Relaxed point defects in Pb4Zr3TiO12 (Pm)

Each is one defect in a periodic cell, named by the atoms that it adds and removes. Nearby atoms may have rearranged, and its site needn't be the most stable one. Unless it was free, the lattice is the bulk crystal's, which may come from another functional.

Pb in place of one O atom (O47Pb17Ti4Zr12, charge +2), loosely relaxed in r2SCAN:
80
Lattice="8.3105 0 5.8362 8.5351 0 -5.8078 0 11.5918 0" pbc="T T T"
O 6.867 7.202 -4.646
O 8.777 0.079 -3.397
Ti 6.334 5.784 -3.35
Ti 11.202 5.888 -3.44
Pb 8.478 2.516 -3.178
Zr 6.51 11.542 -3.246
Zr 10.801 11.554 -3.249
Pb 8.278 8.609 -3.143
Pb 4.553 2.859 -2.889
O 6.767 7.137 -1.958
O 6.763 9.987 -1.982
O 6.716 1.511 -1.916
O 11.046 4.33 -1.864
O 6.449 4.393 -1.937
Pb 8.908 5.448 -1.88
O 10.811 7.033 -1.869
O 11.053 10.032 -1.92
O 11.006 1.471 -1.847
O 2.987 4.344 -1.8
O 8.705 2.924 -0.613
O 12.945 8.443 -0.58
O 4.479 8.634 -0.578
Pb 4.422 5.974 -0.452
O 4.609 2.719 -0.417
O 8.683 8.595 -0.41
Zr 10.724 8.657 -0.397
O 12.895 2.853 -0.328
Zr 2.369 2.952 -0.309
Zr 14.884 2.971 -0.28
Zr 6.623 3.077 -0.261
Zr 14.953 8.587 -0.33
Zr 2.351 8.715 -0.343
Zr 6.481 8.68 -0.327
Pb 12.494 0.07 -0.167
Zr 10.721 2.959 -0.246
Pb 12.471 5.835 -0.248
Pb 8.417 0.058 -0.073
Pb 4.361 0.196 -0.063
Pb 8.571 6.375 0.848
O 10.72 1.299 0.948
O 2.443 10.278 0.903
O 6.576 10.256 0.91
O 6.783 1.439 1.02
O 10.976 10.141 0.965
O 15.161 10.18 0.967
O 2.523 1.52 1.118
O 15.224 1.45 1.071
O 2.628 4.449 1.145
O 15.099 4.47 1.144
O 2.534 7.199 1.1
O 10.919 7.187 1.142
O 10.83 4.427 1.181
O 6.256 7.234 1.203
O 6.724 4.479 1.255
O 12.831 0.064 2.421
O 12.884 5.871 2.448
O 8.639 11.386 2.423
O 4.475 11.57 2.373
Zr 10.689 0.033 2.612
Zr 6.505 0.075 2.6
Pb 12.418 8.58 2.634
Ti 6.279 5.811 2.664
Pb 4.44 8.885 2.743
Pb 4.018 2.884 2.77
Ti 10.82 5.624 2.759
O 4.488 5.833 2.781
Pb 8.35 3.084 2.855
Pb 8.504 8.908 2.872
O 9.033 5.377 3.081
O 10.734 9.904 3.759
O 6.505 9.953 3.817
O 6.678 1.479 4.041
O 10.805 1.49 4.003
O 6.604 4.378 3.965
O 6.755 7.075 3.974
O 10.986 7.106 3.985
O 8.673 3.14 5.342
O 8.615 8.685 5.273
Pb 8.296 5.732 5.429
Pb 8.275 11.575 5.731

Pb in place of one O atom (O47Pb17Ti4Zr12, charge +4), loosely relaxed in r2SCAN:
80
Lattice="8.3105 0 5.8362 8.5351 0 -5.8078 0 11.5918 0" pbc="T T T"
O 6.899 7.189 -4.599
O 8.794 11.582 -3.431
Pb 8.572 2.244 -3.344
Ti 6.235 5.823 -3.279
Ti 11.44 5.927 -3.325
Zr 6.465 11.525 -3.198
Zr 10.861 11.522 -3.205
Pb 8.346 8.58 -3.006
Pb 8.889 4.997 -2.304
O 6.486 4.44 -1.962
O 10.906 1.563 -1.926
O 11.142 4.455 -1.891
O 6.785 7.132 -1.934
O 10.914 7.118 -1.949
O 6.716 9.962 -1.945
O 6.87 1.453 -1.835
O 11.126 10.074 -1.825
O 8.764 3.338 -0.728
O 4.572 2.856 -0.471
O 12.938 8.434 -0.497
O 4.509 8.474 -0.484
O 8.715 8.637 -0.483
O 12.893 2.899 -0.366
Zr 6.585 3.021 -0.353
Pb 4.238 5.842 -0.436
Zr 10.763 2.934 -0.271
Zr 14.901 2.943 -0.253
Zr 2.292 2.984 -0.282
Zr 6.498 8.633 -0.301
Zr 10.732 8.64 -0.333
Zr 2.326 8.66 -0.275
Zr 14.935 8.589 -0.239
Pb 12.534 0.014 -0.053
Pb 4.205 0.085 -0.105
Pb 12.509 5.778 -0.144
Pb 8.373 11.535 -0.087
Pb 8.564 6.054 0.379
O 6.581 10.272 0.911
O 10.697 1.335 0.956
O 2.556 10.21 0.999
O 15.057 10.219 0.997
O 15.175 1.443 1.115
O 2.49 1.467 1.068
O 6.928 1.525 1.064
O 15.043 4.547 1.124
O 2.517 7.104 1.084
O 10.762 7.116 1.096
O 10.991 10.118 1.062
O 2.661 4.433 1.214
O 10.856 4.418 1.183
O 6.803 4.453 1.204
O 6.838 7.238 1.258
O 4.474 0.082 2.388
O 12.813 0.158 2.444
O 12.776 5.941 2.51
O 8.63 11.376 2.472
Zr 6.497 0.048 2.605
Zr 10.628 0.008 2.648
O 8.772 5.761 2.612
O 4.705 5.971 2.569
Pb 4.07 2.846 2.703
Pb 8.271 2.969 2.735
Ti 6.557 5.801 2.686
Ti 10.647 5.771 2.672
Pb 12.449 8.648 2.783
Pb 12.578 2.891 2.89
Pb 8.396 8.737 2.884
Pb 4.39 8.837 2.866
O 10.837 7.206 3.933
O 6.488 9.976 3.865
O 6.697 1.551 3.985
O 10.783 1.578 3.961
O 6.713 4.422 3.989
O 10.963 4.463 4.014
O 6.802 7.129 4.038
O 10.904 10.051 3.966
O 8.604 8.824 5.375
O 8.607 3.116 5.548
Pb 8.207 5.702 5.582
Pb 8.273 11.408 5.692

Pb in place of one O atom (O47Pb17Ti4Zr12, charge -2), relaxed in r2SCAN:
80
Lattice="8.3105 0 5.8362 8.5351 0 -5.8078 0 11.5918 0" pbc="T T T"
O 8.757 11.463 -3.387
Zr 6.58 11.539 -3.19
Zr 10.784 11.58 -3.211
Pb 8.684 2.595 -3.097
Ti 6.229 5.8 -3.099
Ti 11.356 5.918 -3.135
Pb 8.614 8.577 -3.048
Pb 4.364 2.984 -2.939
Pb 8.832 5.534 -2.921
Pb 4.355 8.512 -2.904
O 6.712 1.561 -1.954
O 10.896 1.643 -2.013
O 6.228 7.223 -1.874
O 11.321 7.25 -1.853
O 6.643 10.008 -1.904
O 10.95 10.022 -1.917
O 6.042 4.376 -1.843
O 11.536 4.419 -1.782
O 8.727 8.476 -0.667
O 8.735 2.985 -0.627
O 4.529 2.65 -0.377
O 4.512 8.719 -0.386
O 12.908 8.798 -0.395
O 12.918 2.592 -0.318
Zr 14.905 2.92 -0.258
Zr 2.322 2.97 -0.287
Zr 6.581 2.955 -0.343
Zr 10.793 2.974 -0.32
Zr 2.334 8.654 -0.266
Zr 6.541 8.66 -0.296
Zr 10.773 8.657 -0.256
Pb 4.28 5.807 -0.225
Zr 14.918 8.64 -0.247
Pb 4.207 0.139 -0.093
Pb 12.651 0.079 -0.022
Pb 12.733 5.81 0.02
Pb 8.597 0.057 0.054
Pb 16.652 5.759 0.054
Pb 8.659 5.87 0.104
O 2.394 1.327 0.943
O 10.733 1.345 0.918
O 15.062 10.276 0.944
O 6.782 1.397 0.998
O 15.222 1.392 1.029
O 14.676 4.484 1.029
O 2.471 10.172 1.044
O 10.74 10.221 0.986
O 6.859 4.38 1.125
O 10.812 4.424 1.129
O 6.852 7.175 1.147
O 6.826 10.145 1.053
O 2.813 4.318 1.16
O 2.719 7.196 1.171
O 10.7 7.183 1.158
O 14.842 7.208 1.161
O 12.851 0.05 2.344
O 4.768 5.719 2.332
O 8.68 0 2.43
O 12.67 5.902 2.395
O 4.473 11.571 2.383
Zr 6.509 0.025 2.601
Ti 6.547 5.798 2.612
Pb 4.243 3.03 2.685
O 8.799 5.712 2.715
Ti 10.646 5.793 2.692
Zr 10.694 11.586 2.662
Pb 8.332 3.064 2.826
Pb 8.309 8.617 2.848
Pb 4.249 8.842 2.819
O 6.571 4.321 3.872
O 6.573 7.237 3.882
O 6.662 10.039 3.91
O 6.738 1.512 3.968
O 10.808 1.549 3.953
O 11.01 4.391 3.997
O 10.915 7.179 4.011
O 10.812 10.059 3.985
O 8.605 3.165 5.46
O 8.593 8.589 5.452
Pb 8.287 11.536 5.758

Pb in place of one O atom (O47Pb17Ti4Zr12, charge +3, atomic moments summing to 0.8 μB), loosely relaxed in r2SCAN:
80
Lattice="8.3105 0 5.8362 8.5351 0 -5.8078 0 11.5918 0" pbc="T T T"
O 6.926 7.166 -4.614
Ti 11.421 5.978 -3.483
O 8.787 0.049 -3.398
Ti 6.26 5.789 -3.265
Pb 8.491 2.361 -3.221
Zr 6.462 11.523 -3.21
Zr 10.836 11.547 -3.219
Pb 8.313 8.623 -3.041
Pb 4.411 2.91 -2.897
Pb 9.073 5.243 -2.332
O 6.782 1.482 -1.872
O 6.341 4.404 -1.934
O 11.096 4.352 -1.883
O 10.792 7.009 -1.899
O 6.75 7.139 -1.937
O 6.758 10 -1.913
O 11.08 10.02 -1.904
O 10.972 1.491 -1.85
O 8.715 3.157 -0.641
Pb 4.275 5.906 -0.557
O 4.575 2.759 -0.475
O 12.935 8.431 -0.526
O 4.501 8.576 -0.502
O 8.695 8.619 -0.465
Zr 10.712 8.616 -0.382
O 12.896 2.928 -0.328
Zr 2.33 2.978 -0.292
Zr 6.613 3.037 -0.302
Pb 12.486 5.766 -0.259
Zr 6.484 8.638 -0.302
Zr 14.939 8.579 -0.253
Zr 2.342 8.742 -0.337
Zr 10.716 2.928 -0.249
Zr 14.893 2.948 -0.232
Pb 12.485 0.03 -0.099
Pb 4.285 0.204 -0.087
Pb 8.372 11.512 -0.066
Pb 8.51 6.026 0.414
O 2.437 10.336 0.887
O 10.711 1.314 0.972
O 6.815 1.459 1.048
O 10.962 10.129 0.983
O 6.615 10.225 0.956
O 15.117 10.175 1.031
O 15.177 1.438 1.122
O 2.568 1.544 1.149
O 2.765 4.483 1.122
O 10.808 4.453 1.135
O 2.575 7.237 1.059
O 10.791 7.167 1.142
O 6.779 4.435 1.248
O 15.121 4.507 1.173
O 6.727 7.208 1.271
O 12.805 0.083 2.437
O 4.48 11.532 2.4
O 12.805 5.91 2.47
O 8.625 11.379 2.465
Zr 10.643 0.029 2.639
Zr 6.512 0.072 2.625
Ti 10.667 5.746 2.642
Pb 12.401 8.616 2.649
Pb 4.055 2.901 2.744
O 8.806 5.715 2.673
Ti 6.489 5.821 2.723
Pb 8.3 3.037 2.835
O 4.683 5.878 2.798
Pb 4.454 8.94 2.814
Pb 8.415 8.773 2.871
O 10.822 9.949 3.807
O 6.481 9.958 3.862
O 6.683 1.548 4.01
O 10.782 1.488 4.04
O 6.741 4.402 4.032
O 11.035 4.406 3.972
O 10.903 7.149 3.955
O 6.823 7.122 4.06
O 8.605 8.811 5.335
O 8.645 3.095 5.5
Pb 8.232 5.716 5.589
Pb 8.304 11.448 5.743

Pb in place of one O atom (O47Pb17Ti4Zr12, charge -1, atomic moments summing to 0.6 μB), loosely relaxed in r2SCAN:
80
Lattice="8.3105 0 5.8362 8.5351 0 -5.8078 0 11.5918 0" pbc="T T T"
O 8.751 11.409 -3.393
Zr 6.58 11.546 -3.182
Zr 10.763 11.588 -3.214
Pb 8.68 2.616 -3.075
Ti 6.201 5.795 -3.1
Ti 11.409 5.921 -3.101
Pb 8.601 8.613 -3.064
Pb 8.849 5.574 -3.026
Pb 4.359 2.942 -2.906
Pb 4.383 8.564 -2.867
O 10.916 1.655 -2.018
O 6.603 9.947 -1.959
O 6.698 1.529 -1.904
O 6.116 4.373 -1.86
O 6.27 7.17 -1.852
O 10.951 10.031 -1.915
O 11.515 4.438 -1.772
O 11.289 7.238 -1.84
O 8.721 8.503 -0.678
O 8.739 3.022 -0.644
O 4.539 2.688 -0.381
O 4.526 8.658 -0.4
O 12.894 8.783 -0.401
O 12.912 2.608 -0.307
Zr 2.31 2.977 -0.281
Zr 6.588 2.955 -0.33
Zr 10.793 2.971 -0.303
Zr 2.321 8.637 -0.257
Zr 6.564 8.652 -0.294
Zr 10.762 8.668 -0.26
Zr 14.9 2.916 -0.245
Pb 4.249 5.813 -0.215
Pb 16.565 5.793 -0.161
Zr 14.896 8.672 -0.245
Pb 4.189 0.12 -0.105
Pb 12.642 0.068 -0.022
Pb 12.718 5.833 0.026
Pb 8.595 0.053 0.057
Pb 8.684 5.848 0.132
O 2.404 1.317 0.94
O 10.705 1.347 0.932
O 15.032 10.313 0.919
O 6.825 1.432 1.041
O 14.726 4.52 1.004
O 6.8 10.167 1.022
O 10.742 10.214 1.005
O 15.219 1.418 1.064
O 6.89 4.393 1.141
O 10.785 4.436 1.116
O 10.665 7.158 1.122
O 14.864 7.22 1.15
O 2.523 10.137 1.075
O 2.788 4.306 1.179
O 2.712 7.165 1.17
O 6.899 7.188 1.181
O 4.788 5.714 2.319
O 12.849 0.066 2.351
O 12.653 5.9 2.395
O 4.47 11.569 2.4
O 8.677 11.558 2.458
Zr 6.504 0.025 2.599
Ti 6.572 5.787 2.587
Pb 4.2 2.992 2.691
O 8.787 5.723 2.655
Ti 10.652 5.796 2.695
Zr 10.691 11.577 2.672
Pb 8.34 3.013 2.835
Pb 4.221 8.905 2.776
Pb 8.324 8.624 2.855
O 6.638 4.353 3.914
O 6.631 10 3.87
O 6.725 1.501 3.986
O 10.827 1.549 3.956
O 10.981 4.395 3.996
O 6.655 7.172 3.954
O 10.881 7.176 4.008
O 10.857 10.067 4.017
O 8.603 3.121 5.457
O 8.594 8.611 5.461
Pb 8.271 11.577 5.76

Pb in place of one Zr atom (O48Pb17Ti4Zr11, charge -2), relaxed in r2SCAN:
80
Lattice="8.3105 0 5.8362 8.5351 0 -5.8078 0 11.5918 0" pbc="T T T"
O 6.98 4.34 -4.565
O 8.449 0.571 -3.672
O 8.959 6.01 -3.302
Zr 6.527 0.008 -3.207
Ti 6.531 5.787 -3.161
Ti 10.769 5.775 -3.149
Pb 8.503 3.009 -3.04
Pb 8.562 8.498 -2.998
Pb 10.671 11.566 -3.013
O 10.808 4.187 -2.119
O 10.802 9.39 -2.121
O 6.504 1.694 -2.015
O 6.64 7.282 -1.975
O 2.627 1.402 -1.759
O 6.926 4.517 -1.786
O 2.699 7.043 -1.781
O 6.91 10.177 -1.779
O 11.163 6.856 -1.682
O 11.539 1.633 -1.563
O 8.754 2.767 -0.469
O 4.533 3.268 -0.537
O 8.731 8.316 -0.504
O 12.97 3.474 -0.36
O 12.94 8.717 -0.367
O 4.521 8.791 -0.422
Zr 6.529 2.94 -0.323
Zr 2.307 2.969 -0.339
Zr 10.784 2.997 -0.267
Zr 14.91 2.979 -0.269
Zr 2.315 8.644 -0.325
Zr 10.754 8.613 -0.263
Zr 6.544 8.661 -0.318
Zr 14.962 8.651 -0.259
Pb 12.726 0.067 -0.072
Pb 4.216 5.799 -0.074
Pb 8.417 5.806 -0.062
Pb 4.16 0.022 0.024
Pb 8.469 0.005 -0.007
Pb 0.042 5.816 -0.013
Pb 12.719 5.84 -0.007
O 2.209 10.394 0.632
O 14.575 1.333 0.841
O 10.621 10.336 0.793
O 6.559 1.33 0.917
O 2.414 4.613 0.941
O 10.848 4.621 1.036
O 6.668 7.071 1.047
O 2.807 1.674 1.107
O 15.104 7.051 1.082
O 6.972 10.077 1.091
O 15.253 10.11 1.101
O 11.092 1.556 1.164
O 6.83 4.34 1.213
O 2.602 7.325 1.264
O 11.017 7.276 1.325
O 4.581 11.211 2.3
O 8.687 0.241 2.373
O 12.813 11.293 2.389
O 4.593 5.672 2.473
O 8.789 5.949 2.522
O 13.056 5.615 2.556
Ti 6.389 5.786 2.631
Ti 10.578 5.795 2.633
Zr 6.511 11.56 2.625
Zr 10.711 11.583 2.613
Pb 4.16 2.946 2.739
Pb 8.281 3.001 2.788
Pb 12.601 3.024 2.799
Pb 4.172 8.506 2.794
Pb 8.351 8.528 2.795
Pb 12.557 8.541 2.824
O 10.701 9.826 3.698
O 6.474 1.649 3.83
O 10.718 4.262 3.775
O 6.538 7.25 3.837
O 6.778 4.47 3.981
O 6.782 10.086 4.018
O 8.619 8.347 5.343
O 8.588 2.766 5.464
Pb 8.359 0.049 5.769

Pb in place of one Zr atom (O48Pb17Ti4Zr11, charge -1, atomic moments summing to 0.9 μB), loosely relaxed in r2SCAN:
80
Lattice="8.3105 0 5.8362 8.5351 0 -5.8078 0 11.5918 0" pbc="T T T"
O 6.959 10.104 -4.717
O 6.956 4.341 -4.579
O 8.586 0.474 -3.56
O 8.946 6 -3.308
Ti 6.516 5.786 -3.172
Ti 10.748 5.786 -3.166
Zr 6.553 11.589 -3.189
Pb 10.754 11.565 -3.112
Pb 8.491 3.004 -3.015
Pb 8.533 8.523 -2.993
O 10.818 4.226 -2.079
O 10.778 9.563 -2.109
O 6.54 1.698 -2.026
O 6.633 7.29 -1.99
O 2.651 1.405 -1.754
O 6.921 4.512 -1.797
O 2.7 7.058 -1.794
O 6.906 10.166 -1.769
O 11.153 6.96 -1.739
O 11.368 1.543 -1.635
O 8.742 2.776 -0.451
O 4.528 3.247 -0.526
O 8.736 8.333 -0.504
O 12.952 3.349 -0.41
O 12.935 8.746 -0.385
O 4.518 8.797 -0.431
Zr 6.525 2.941 -0.314
Zr 2.309 2.967 -0.332
Zr 10.762 2.98 -0.267
Zr 14.927 2.966 -0.272
Zr 2.308 8.643 -0.327
Zr 10.75 8.632 -0.262
Zr 6.539 8.655 -0.305
Zr 14.96 8.655 -0.259
Pb 4.214 5.799 -0.062
Pb 8.413 5.807 -0.053
Pb 4.2 0.02 -0.034
Pb 12.711 0.065 -0.047
Pb 12.685 5.815 -0.016
Pb 8.466 11.589 -0.027
O 2.225 10.401 0.663
O 10.657 10.34 0.817
O 6.552 1.309 0.901
O 14.725 1.3 0.864
O 2.417 4.599 0.961
O 10.843 4.597 1.026
O 6.661 7.065 1.047
O 2.797 1.637 1.115
O 15.078 7.047 1.067
O 6.957 10.074 1.103
O 11.11 1.543 1.159
O 6.825 4.339 1.216
O 2.605 7.307 1.24
O 11.024 7.265 1.286
O 4.549 11.228 2.307
O 8.684 0.245 2.38
O 12.844 11.312 2.401
O 13.038 5.612 2.537
O 4.593 5.665 2.482
O 8.797 5.953 2.519
Ti 6.39 5.786 2.634
Ti 10.584 5.796 2.633
Zr 6.502 11.565 2.626
Zr 10.701 11.584 2.627
Pb 4.149 2.974 2.776
Pb 8.294 3.008 2.795
Pb 12.598 3.025 2.816
Pb 4.165 8.502 2.811
Pb 8.342 8.542 2.803
Pb 12.565 8.55 2.831
O 10.706 9.848 3.722
O 6.476 1.655 3.818
O 10.72 4.261 3.779
O 6.527 7.268 3.829
O 6.782 4.475 3.988
O 6.785 10.104 4.029
O 8.616 8.358 5.341
O 8.595 2.764 5.447
Pb 8.337 0.035 5.777
Pb 8.33 5.812 5.819
